Relaxed structures: F-43m BP(110) on Pm-3m Rb3AuO(110)

3 cells of BP(110) on 1 of Rb3AuO(110), with [1-1-2] along [001]; the film is strained by −1.5% and −1.5% in the plane and +0.6% along its normal. The learned potential PET-MAD placed the film on the substrate, for up to three pairs of terminations. DFT then relaxed up to 6 Å on each side of the interface, with the rest of the substrate held and the rest of the film rigid, and the same atoms of each slab alone.

The interface (6 Au, 42 B, 6 O, 42 P and 18 Rb atoms), relaxed in r2SCAN+rVV10:
114
Lattice="5.4624 0 0 0 7.7249 0 0 0 60.48" pbc="T T F"
Rb 2.733 2.153 7.254
O 2.725 0.12 8.716
Rb 0.003 7.263 8.665
Au 5.462 3.554 9.014
Rb 2.731 5.566 10.43
Rb 2.735 1.661 10.933
Au 0 0 12.591
Rb 0 3.862 12.591
O 2.731 3.862 12.591
Rb 2.731 1.931 14.522
Rb 2.731 5.794 14.522
Rb 0 0 16.453
O 2.731 0 16.453
Au 0 3.862 16.453
Rb 2.731 1.931 18.384
Rb 2.731 5.794 18.384
Au 0 0 20.316
Rb 0 3.862 20.316
O 2.731 3.862 20.316
Rb 2.731 1.931 22.247
Rb 2.731 5.794 22.247
Rb 0 0 24.178
O 2.731 0 24.178
Au 0 3.862 24.178
Rb 2.742 5.561 25.954
Rb 2.733 1.757 26.428
Au 5.434 7.483 27.643
O 2.75 3.946 28.041
Rb 0.029 3.322 28.862
Rb 2.638 6.149 29.483
P 1.431 1.258 31.948
P 3.255 3.829 31.979
P 5.087 6.397 31.974
B 3.103 1.998 32.449
B 4.931 4.571 32.469
B 1.287 7.162 32.463
P 4.236 1.211 33.745
B 0.596 1.853 33.729
B 2.416 4.433 33.741
B 4.234 7.007 33.736
P 0.6 3.781 33.753
P 2.415 6.363 33.752
P 1.502 1.214 35.347
P 5.144 6.364 35.349
B 3.329 1.855 35.375
P 3.324 3.791 35.352
B 5.151 4.429 35.378
B 1.508 7.005 35.38
P 4.238 1.212 36.975
B 0.603 1.852 36.969
P 0.597 3.787 36.977
B 2.423 4.426 36.971
P 2.418 6.361 36.977
B 4.244 7.002 36.97
P 1.506 1.212 38.581
B 3.334 1.851 38.581
P 3.327 3.787 38.581
B 5.155 4.426 38.581
P 5.148 6.362 38.581
B 1.513 7.001 38.581
P 4.237 1.212 40.19
B 0.603 1.851 40.191
P 0.596 3.787 40.19
B 2.423 4.426 40.191
P 2.417 6.362 40.19
B 4.244 7.001 40.191
P 1.506 1.212 41.8
B 3.334 1.851 41.8
P 3.327 3.787 41.8
B 5.155 4.426 41.8
P 5.148 6.362 41.8
B 1.513 7.001 41.8
P 4.237 1.212 43.41
B 0.603 1.851 43.41
P 0.596 3.787 43.41
B 2.423 4.426 43.41
P 2.417 6.362 43.41
B 4.244 7.001 43.41
P 1.506 1.212 45.019
B 3.334 1.851 45.02
P 3.327 3.787 45.019
B 5.155 4.426 45.02
P 5.148 6.362 45.019
B 1.513 7.001 45.02
P 4.237 1.212 46.629
B 0.603 1.851 46.629
P 0.596 3.787 46.629
B 2.423 4.426 46.629
P 2.417 6.362 46.629
B 4.244 7.001 46.629
P 1.506 1.212 48.238
B 3.334 1.851 48.239
P 3.327 3.787 48.238
B 5.155 4.426 48.239
P 5.148 6.362 48.238
B 1.513 7.001 48.239
B 0.603 1.854 49.835
B 2.423 4.429 49.835
B 4.244 7.004 49.835
P 4.236 1.216 49.851
P 0.595 3.791 49.851
P 2.416 6.366 49.851
P 1.525 1.205 51.453
B 3.338 1.854 51.48
P 3.345 3.78 51.453
B 5.159 4.429 51.48
P 5.166 6.355 51.453
B 1.517 7.004 51.48
B 0.401 1.998 52.744
B 2.221 4.573 52.744
B 4.042 7.148 52.744
P 4.184 1.255 53.23
P 0.542 3.83 53.23
P 2.363 6.405 53.23

The strained slab of F-43m BP(110) alone (42 B and 42 P atoms), relaxed in r2SCAN+rVV10:
84
Lattice="5.4624 0 0 0 7.7249 0 0 0 34.56" pbc="T T F"
P 1.418 1.27 6.644
P 3.239 3.845 6.644
P 5.059 6.42 6.644
B 3.101 2.011 7.139
B 4.923 4.586 7.139
B 1.28 7.16 7.14
P 4.233 1.21 8.425
B 0.584 1.859 8.411
P 0.591 3.785 8.425
B 2.405 4.433 8.412
P 2.412 6.359 8.425
B 4.225 7.009 8.411
P 1.488 1.219 10.027
P 3.308 3.793 10.028
P 5.129 6.369 10.027
B 3.314 1.858 10.051
B 5.135 4.434 10.051
B 1.494 7.009 10.051
B 0.588 1.855 11.646
P 0.581 3.79 11.65
B 2.408 4.43 11.646
B 4.229 7.005 11.646
P 4.223 1.215 11.65
P 2.402 6.365 11.65
P 1.489 1.216 13.255
B 3.317 1.855 13.256
P 3.31 3.791 13.255
B 5.138 4.43 13.256
P 5.131 6.366 13.255
B 1.496 7.005 13.256
P 4.22 1.216 14.865
B 0.586 1.855 14.865
P 0.579 3.791 14.865
B 2.406 4.43 14.865
P 2.4 6.366 14.865
B 4.227 7.005 14.865
P 1.489 1.216 16.474
B 3.317 1.855 16.475
P 3.31 3.791 16.474
B 5.138 4.43 16.475
P 5.131 6.366 16.474
B 1.496 7.005 16.475
P 4.22 1.216 18.084
B 0.586 1.855 18.084
P 0.579 3.791 18.084
B 2.406 4.43 18.084
P 2.4 6.366 18.084
B 4.227 7.005 18.084
P 1.489 1.216 19.693
B 3.317 1.855 19.694
P 3.31 3.791 19.693
B 5.138 4.43 19.694
P 5.131 6.366 19.693
B 1.496 7.005 19.694
P 4.22 1.216 21.303
B 0.586 1.855 21.303
P 0.579 3.791 21.303
B 2.406 4.43 21.303
P 2.4 6.366 21.303
B 4.227 7.005 21.303
P 1.489 1.216 22.913
B 3.317 1.855 22.913
P 3.31 3.791 22.913
B 5.138 4.43 22.913
P 5.131 6.366 22.913
B 1.496 7.005 22.913
P 4.219 1.22 24.526
B 0.586 1.858 24.509
P 0.578 3.795 24.526
B 2.406 4.433 24.509
P 2.399 6.37 24.526
B 4.227 7.008 24.509
P 1.508 1.209 26.128
P 3.329 3.784 26.128
P 5.149 6.359 26.128
B 3.321 1.858 26.155
B 5.142 4.433 26.155
B 1.5 7.008 26.155
B 0.384 2.002 27.418
B 2.204 4.577 27.418
B 4.025 7.152 27.418
P 4.167 1.259 27.905
P 0.525 3.834 27.905
P 2.346 6.409 27.905
